Relaxed surfaces of Pr2Si2O7 (P21/c)

Miller indices refer to the conventional cell with roughly a = 5.4 Å, b = 8.7 Å, c = 14.2 Å, beta = 112.6°. A slab's termination, or an adsorbate's site, needn't be the most stable one. Unless it was free, the lattice is the bulk crystal's, which may come from another functional.

A (100) slab (84 O, 24 Pr and 24 Si atoms), relaxed in r2SCAN:
132
Lattice="8.7266 0 0 0 14.1882 0 0 0 30.7426" pbc="T T F"
O 3.094 6.832 8.224
O 1.269 13.926 8.224
Pr 1.821 2.087 8.286
Pr 2.542 9.181 8.286
O 2.234 4.298 8.45
O 2.13 11.393 8.45
O 8.321 1.914 9.099
Si 2.205 5.762 9.091
O 4.769 9.008 9.099
Si 2.158 12.856 9.091
O 3.898 1.836 9.246
O 0.465 8.93 9.246
O 0.678 6.3 9.27
O 3.686 13.395 9.27
Pr 5.138 6.611 9.619
Pr 7.952 13.705 9.619
Si 4.324 0.49 10.062
Si 0.04 7.584 10.062
O 5.896 0.277 10.282
O 5.598 4.462 10.337
O 7.194 7.371 10.282
O 7.492 11.556 10.337
O 1.539 2.345 10.633
O 2.973 5.749 10.562
O 2.824 9.439 10.633
O 1.39 12.843 10.562
Si 8.649 2.251 10.656
Si 4.441 9.345 10.656
O 7.995 3.597 11.227
O 5.095 10.691 11.227
Pr 3.521 3.399 11.254
Pr 0.842 10.493 11.254
O 3.74 0.7 11.571
O 8.312 0.926 11.56
Si 6.525 4.141 11.626
O 0.623 7.794 11.571
O 4.778 8.02 11.56
Si 6.565 11.235 11.626
O 5.65 3.011 12.45
O 7.44 10.105 12.45
O 6.645 5.379 12.636
O 6.445 12.473 12.636
Pr 1.724 0.213 12.767
Pr 2.639 7.307 12.767
Pr 5.936 0.608 12.936
Pr 7.154 7.702 12.936
O 3.16 4.933 13.305
O 1.204 12.027 13.305
O 2.532 2.438 13.376
O 1.832 9.532 13.376
Si 2.332 3.816 14.196
O 0.337 6.844 14.21
O 5.253 7.052 14.213
Si 2.031 10.91 14.196
O 4.027 13.938 14.21
O 7.837 14.146 14.213
O 0.768 4.212 14.363
O 3.595 11.306 14.363
Pr 5.379 4.526 14.596
Pr 7.711 11.62 14.596
O 5.631 2.077 15.11
Si 0.142 5.508 15.137
O 7.459 9.171 15.11
Si 4.222 12.602 15.137
O 1.389 0.548 15.177
O 2.975 7.642 15.177
Si 8.585 0.284 15.606
O 3.096 3.716 15.632
O 7.338 5.245 15.566
Si 4.505 7.379 15.606
O 1.267 10.81 15.632
O 5.752 12.339 15.566
Pr 3.347 1.266 16.146
Pr 1.016 8.361 16.146
O 7.958 1.581 16.38
O 5.132 8.675 16.38
Si 6.394 1.977 16.546
O 0.89 5.835 16.53
O 4.7 6.043 16.533
Si 6.696 9.071 16.546
O 3.473 12.929 16.53
O 8.39 13.137 16.533
O 5.567 0.86 17.438
O 6.195 3.355 17.366
O 7.523 7.954 17.438
O 6.895 10.449 17.366
Pr 2.791 5.185 17.807
Pr 1.573 12.279 17.807
Pr 7.002 5.579 17.975
Pr 6.088 12.673 17.975
O 2.082 0.414 18.106
O 2.282 7.508 18.106
O 3.077 2.781 18.293
O 1.286 9.875 18.293
Si 2.202 1.651 19.116
Si 2.162 8.745 19.116
O 0.414 4.867 19.182
O 4.987 5.093 19.171
O 3.949 11.961 19.182
O 8.103 12.187 19.171
O 0.732 2.196 19.516
Pr 5.205 2.393 19.488
O 3.632 9.29 19.516
Pr 7.885 9.488 19.488
O 7.188 3.447 20.109
Si 0.077 3.542 20.087
O 5.902 10.542 20.109
Si 4.286 10.636 20.087
O 5.754 0.044 20.181
O 7.336 7.138 20.181
O 3.129 1.331 20.405
O 1.234 8.425 20.405
O 2.831 5.515 20.461
O 1.532 12.61 20.461
Si 4.403 5.303 20.681
Si 8.687 12.397 20.681
Pr 0.774 6.276 21.123
Pr 3.589 13.37 21.123
O 4.828 3.957 21.497
O 5.041 6.586 21.473
O 8.261 11.051 21.497
O 8.049 13.68 21.473
O 0.406 3.879 21.644
O 3.957 10.973 21.644
Si 6.521 0.03 21.652
Si 6.568 7.124 21.652
O 6.493 1.494 22.293
O 6.597 8.588 22.293
Pr 6.905 3.705 22.457
O 7.457 6.055 22.519
Pr 6.185 10.799 22.457
O 5.633 13.149 22.519

A (10-2) slab (84 O, 24 Pr and 24 Si atoms), relaxed in r2SCAN:
132
Lattice="8.7266 0 0 0 14.1398 0 0 0 30.8093" pbc="T T F"
Pr 5.994 3.962 8.325
Pr 7.096 11.032 8.325
O 5.57 6.334 8.41
O 7.52 13.404 8.41
O 6.762 1.85 8.947
O 6.328 8.92 8.947
O 8.016 4.288 9.14
O 5.074 11.358 9.14
O 3.956 4.035 9.287
O 1.487 5.74 9.314
O 0.407 11.105 9.287
O 2.876 12.81 9.314
Si 6.674 0.294 9.357
Si 6.416 7.364 9.357
O 7.955 6.93 9.495
O 5.135 13.999 9.495
Pr 3.449 6.531 9.817
Pr 0.915 13.601 9.817
Si 0.018 5.549 9.86
Si 4.345 12.619 9.86
O 1.229 1.843 10.122
O 3.135 8.913 10.122
O 7.425 0.196 10.825
O 5.665 7.266 10.825
Si 4.246 3.731 10.854
Si 0.118 10.801 10.854
O 5.862 3.892 10.991
O 7.228 10.962 10.991
Pr 7.923 2.708 11.124
Pr 5.167 9.778 11.124
O 3.678 2.293 11.327
O 0.686 9.363 11.327
Si 2.125 1.825 11.479
O 8.599 5.179 11.458
Si 2.238 8.895 11.479
O 4.491 12.249 11.458
O 3.639 4.969 11.713
O 0.725 12.039 11.713
O 2.017 0.301 11.995
O 2.346 7.371 11.995
O 1.351 2.816 12.54
O 3.013 9.886 12.54
Pr 6.002 5.884 12.814
Pr 7.087 12.953 12.814
Pr 1.635 5.391 13.091
Pr 2.729 12.461 13.091
O 7.451 1.368 13.269
O 5.639 8.438 13.269
O 6.694 3.852 13.928
O 6.396 10.922 13.928
O 8.007 6.221 14.118
O 5.083 13.291 14.118
O 3.996 6.097 14.239
O 0.367 13.167 14.239
Si 6.628 2.296 14.325
Si 6.462 9.366 14.325
O 5.096 1.804 14.544
O 7.994 8.874 14.544
Pr 0.964 1.514 14.612
Pr 3.4 8.584 14.612
O 2.884 0.272 14.723
O 1.479 7.342 14.723
Si 4.462 0.374 14.989
Si 8.628 7.443 14.989
O 1.234 4.002 15.086
O 3.13 11.072 15.086
O 7.493 2.171 15.724
O 5.597 9.241 15.724
Si 4.265 5.799 15.82
Si 0.098 12.869 15.82
O 5.843 5.9 16.087
O 7.247 12.97 16.087
Pr 7.763 4.659 16.198
Pr 5.327 11.729 16.198
O 3.63 4.369 16.266
O 0.733 11.439 16.266
Si 2.098 3.877 16.485
Si 2.265 10.947 16.485
O 4.73 0.076 16.57
O 8.36 7.146 16.57
O 3.644 7.021 16.692
O 0.719 14.091 16.692
O 2.032 2.321 16.881
O 2.331 9.391 16.881
O 1.275 4.805 17.541
O 3.088 11.875 17.541
Pr 7.092 0.782 17.718
Pr 5.998 7.852 17.718
Pr 2.724 0.289 17.996
Pr 1.639 7.359 17.996
O 7.376 3.356 18.27
O 5.714 10.426 18.27
O 6.71 5.872 18.814
O 6.38 12.942 18.814
O 5.088 1.204 19.097
O 8.002 8.274 19.097
Si 6.601 4.348 19.33
Si 6.489 11.418 19.33
O 0.128 0.994 19.351
O 4.236 8.064 19.351
O 5.049 3.879 19.482
O 8.041 10.949 19.482
Pr 0.803 3.464 19.686
Pr 3.56 10.534 19.686
O 2.865 2.28 19.819
O 1.498 9.35 19.819
Si 4.481 2.442 19.955
O 1.302 5.977 19.984
Si 8.609 9.512 19.955
O 3.062 13.047 19.984
O 7.498 4.33 20.687
O 5.592 11.4 20.687
Si 8.709 0.623 20.95
Si 4.381 7.693 20.95
Pr 7.812 6.712 20.992
Pr 5.278 13.782 20.992
O 3.591 6.313 21.314
O 0.772 13.383 21.314
O 7.24 0.432 21.495
O 4.771 2.138 21.522
Si 2.053 5.879 21.452
O 5.85 7.502 21.495
O 8.319 9.207 21.522
Si 2.311 12.949 21.452
O 0.711 1.885 21.669
O 3.653 8.955 21.669
O 1.965 4.322 21.862
O 2.399 11.392 21.862
O 1.207 6.908 22.399
O 3.157 13.978 22.399
Pr 2.733 2.21 22.485
Pr 1.63 9.28 22.485

A (10-4) slab (112 O, 32 Pr and 32 Si atoms), relaxed in r2SCAN:
176
Lattice="8.7266 0 0 0 20.8339 0 0 0 28.8138" pbc="T T F"
O 6.411 4.183 7.849
O 6.679 14.6 7.849
O 1.301 8.129 8.217
O 3.062 18.546 8.217
O 5.722 1.51 8.362
O 7.368 11.927 8.362
O 3.423 4.579 8.622
Si 0.368 6.947 8.591
O 7.556 7.166 8.646
O 4.958 8.135 8.585
O 0.94 14.996 8.622
Si 3.996 17.364 8.591
O 5.534 17.583 8.646
O 8.132 18.552 8.585
Si 6.524 2.884 8.767
Si 6.566 13.301 8.767
O 8.093 2.54 9.093
O 0.93 5.546 9.052
Pr 5.447 5.866 9.086
Pr 6.87 9.54 9.093
O 4.997 12.957 9.093
O 3.433 15.963 9.052
Pr 7.643 16.283 9.086
Pr 6.22 19.957 9.093
Pr 3.592 2.264 9.481
Pr 3.123 8.963 9.516
Pr 0.772 12.681 9.481
Pr 1.24 19.38 9.516
O 1.546 1.091 9.551
O 2.817 11.508 9.551
Si 2.403 5.161 9.729
Si 1.96 15.578 9.729
O 8.04 0.061 10.139
Si 0.079 1.509 10.106
O 5.05 10.478 10.139
Si 4.284 11.926 10.106
O 5.748 3.331 10.19
O 7.342 13.748 10.19
O 3.035 6.535 10.349
O 0.111 10.337 10.286
O 1.328 16.952 10.349
O 4.252 20.754 10.286
O 2.219 3.986 10.807
O 2.144 14.403 10.807
O 6.554 8.504 11.234
O 6.536 18.921 11.234
O 5.771 5.916 11.545
O 7.319 16.333 11.545
O 8.675 1.978 11.667
O 4.415 12.395 11.667
Si 4.341 0.431 11.822
Si 0.022 10.848 11.822
O 3.562 1.871 11.87
O 3.152 8.95 11.911
O 0.801 12.288 11.87
O 1.211 19.367 11.911
Si 6.56 7.2 12.174
Si 6.53 17.617 12.174
O 5.841 0.831 12.273
O 7.249 11.247 12.273
Pr 6.085 3.274 12.519
Pr 7.005 13.691 12.519
O 8.081 6.802 12.597
Pr 5.289 10.13 12.643
O 5.009 17.219 12.597
Pr 7.801 20.547 12.643
Pr 3.5 6.557 12.777
O 0.709 9.778 12.84
Pr 0.863 16.974 12.777
O 3.654 20.195 12.84
Pr 1.703 2.979 12.918
Pr 2.66 13.396 12.918
Si 2.255 9.473 13.205
Si 2.108 19.889 13.205
O 1.556 5.447 13.322
O 2.808 15.864 13.322
O 8.052 4.249 13.467
O 5.653 7.656 13.475
O 5.038 14.666 13.467
O 7.437 18.073 13.475
O 4.148 4.222 13.636
Si 8.725 5.717 13.621
O 0.215 14.639 13.636
Si 4.365 16.134 13.621
O 1.33 0.385 13.742
O 3.033 10.802 13.742
O 2.403 8.242 14.231
O 1.961 18.659 14.231
O 6.766 2.175 14.583
O 6.324 12.592 14.583
O 5.694 10.032 15.071
O 7.396 20.449 15.071
Si 4.362 4.7 15.192
O 8.512 6.195 15.178
Si 0.001 15.117 15.192
O 4.578 16.612 15.178
O 1.29 2.761 15.338
O 3.689 6.168 15.347
O 3.074 13.178 15.338
O 0.675 16.585 15.347
O 5.919 4.97 15.492
O 7.171 15.387 15.492
Si 6.618 0.944 15.609
Si 6.471 11.361 15.609
Pr 6.066 7.438 15.896
Pr 7.023 17.855 15.896
O 5.072 0.639 15.974
Pr 7.863 3.86 16.037
O 8.018 11.056 15.974
Pr 5.227 14.277 16.037
Pr 0.926 0.287 16.171
O 3.717 3.615 16.217
Pr 3.437 10.704 16.171
O 0.646 14.032 16.217
Pr 1.722 7.143 16.294
Pr 2.642 17.56 16.294
O 1.477 9.586 16.541
O 2.886 20.003 16.541
Si 2.197 3.217 16.639
Si 2.166 13.634 16.639
O 7.516 1.467 16.903
O 7.925 8.546 16.944
O 5.574 11.884 16.903
O 5.165 18.963 16.944
Si 8.704 9.986 16.992
Si 4.386 20.403 16.992
O 4.311 8.439 17.146
O 0.052 18.856 17.146
O 1.408 4.501 17.268
O 2.956 14.918 17.268
O 2.191 1.913 17.58
O 2.172 12.33 17.58
O 6.583 6.43 18.007
O 6.507 16.847 18.007
O 4.474 0.08 18.528
O 7.398 3.882 18.465
O 8.616 10.496 18.528
O 5.692 14.299 18.465
O 1.384 7.086 18.624
O 2.979 17.503 18.624
Si 4.443 8.908 18.707
O 3.677 10.355 18.675
Si 8.647 19.325 18.707
O 0.687 20.772 18.675
Si 6.766 5.256 19.085
Si 6.324 15.673 19.085
Pr 7.486 1.454 19.297
Pr 7.955 8.153 19.333
O 5.91 9.326 19.263
Pr 5.604 11.871 19.297
Pr 5.135 18.57 19.333
O 7.18 19.743 19.263
Pr 2.507 0.877 19.721
Pr 1.084 4.551 19.728
O 3.73 7.877 19.721
Pr 1.856 11.294 19.721
Pr 3.279 14.968 19.728
O 0.633 18.294 19.721
O 5.294 4.871 19.761
O 7.796 15.288 19.761
Si 2.161 7.533 20.047
Si 2.203 17.95 20.047
O 0.594 2.281 20.229
O 3.192 3.251 20.168
Si 4.731 3.47 20.223
O 7.787 5.838 20.192
O 3.769 12.698 20.229
O 1.171 13.668 20.168
Si 8.359 13.887 20.223
O 5.303 16.255 20.192
O 1.359 8.907 20.452
O 3.004 19.324 20.452
O 5.664 2.288 20.597
O 7.426 12.705 20.597
O 2.048 6.234 20.964
O 2.316 16.651 20.964
